Relaxed surfaces of Ba3Mn2As2Te2 (R-3m)

Miller indices refer to the conventional cell with roughly a = 4.5 Å, c = 47.8 Å. A slab's termination, or an adsorbate's site, needn't be the most stable one. Unless it was free, the lattice is the bulk crystal's, which may come from another functional.

A (10-17) slab (6 As, 9 Ba, 6 Mn and 6 Te atoms), relaxed in r2SCAN+rVV10 with the first 9 atoms held:
27
Lattice="4.5766 0 0 -2.2883 18.5631 0 0 0 24.6945" pbc="T T F"
Mn 2.288 9.715 11.337
As 0 11.021 12.109
Ba 2.288 13.47 12.226
Ba 0 0 12.347
Te 0 16.016 12.287
Te 2.288 2.547 12.407
Ba 0 5.093 12.468
As 2.288 7.542 12.585
Mn 0 8.849 13.358
Mn 0 7.904 8.726
Te 2.288 13.951 8.651
Te 0 0.467 8.832
As 2.288 9.064 8.803
Ba 0 11.482 8.784
Ba 0 16.455 8.842
Ba 2.288 3.029 9.009
As 0 5.54 9.318
Mn 2.288 6.788 10.017
Mn 0 11.775 14.678
As 2.288 13.023 15.377
Ba 0 15.534 15.685
Ba 2.288 2.108 15.852
Ba 2.288 7.081 15.911
As 0 9.499 15.892
Te 2.288 18.097 15.863
Te 0 4.612 16.043
Mn 2.288 10.659 15.969

A (10-14) slab (6 As, 9 Ba, 6 Mn and 6 Te atoms, net moment 1.3 μB), relaxed in r2SCAN+rVV10 with the first 11 atoms held:
27
Lattice="4.5766 0 0 0 16.9407 0 0 0 27.2678" pbc="T T F"
Ba 2.288 10.742 11.666
Mn 0 5.987 11.836
Te 0 13.222 12.242
Ba 2.288 15.704 12.817
Te 0 1.246 13.393
Mn 0 8.481 13.798
Ba 2.288 3.726 13.969
As 0 6.1 14.58
As 2.288 9.604 14.82
Ba 0 11.978 15.431
Mn 2.288 7.223 15.602
Ba 0 9.218 8.065
Te 2.288 11.677 8.2
Ba 0 14.23 8.966
Te 2.288 16.783 9.378
Ba 0 2.342 10.185
Mn 2.288 7.285 10.665
As 2.288 4.862 10.911
As 0 8.424 11.149
Te 2.288 14.517 16.009
Ba 0 16.896 16.705
Te 2.288 2.388 17.269
Mn 2.288 9.578 17.455
Ba 0 4.769 17.729
As 0 10.456 18.119
As 2.288 7.088 18.18
Mn 0 8.106 18.517

A (1 0 -1 10) slab (8 As, 12 Ba, 8 Mn and 8 Te atoms, net moment 1.1 μB), relaxed in r2SCAN+rVV10 with the first 13 atoms held:
36
Lattice="4.5766 0 0 0 20.8233 0 0 0 28.312" pbc="T T F"
As 2.288 7.477 12.554
Ba 0 5.043 12.842
Mn 0 8.894 13.1
Te 2.288 2.522 13.202
Ba 0 0 13.564
Te 2.288 18.301 13.925
Mn 0 11.929 14.027
Ba 0 15.78 14.285
As 2.288 13.346 14.574
As 0 9.992 15.617
Ba 2.288 7.558 15.906
Mn 2.288 11.409 16.164
Te 0 5.037 16.266
As 2.288 8.551 8.765
Mn 0 7.543 8.882
As 0 5.143 9.631
Ba 2.288 2.576 9.731
Te 0 20.779 10.063
Mn 2.288 6.416 10.16
Ba 2.288 18.192 10.42
Te 0 15.688 10.734
Mn 2.288 9.518 11.101
Ba 2.288 13.177 11.127
As 0 10.873 11.598
Ba 2.288 2.566 16.648
Mn 2.288 14.461 16.955
Te 0 20.809 17.17
Ba 2.288 18.188 17.347
As 0 15.822 17.47
Mn 0 13.622 18.484
As 2.288 12.477 18.575
Ba 0 10.145 18.937
Te 2.288 7.771 19.537
Ba 0 5.36 19.69
Te 2.288 2.86 20.261
Ba 0 0.478 20.445
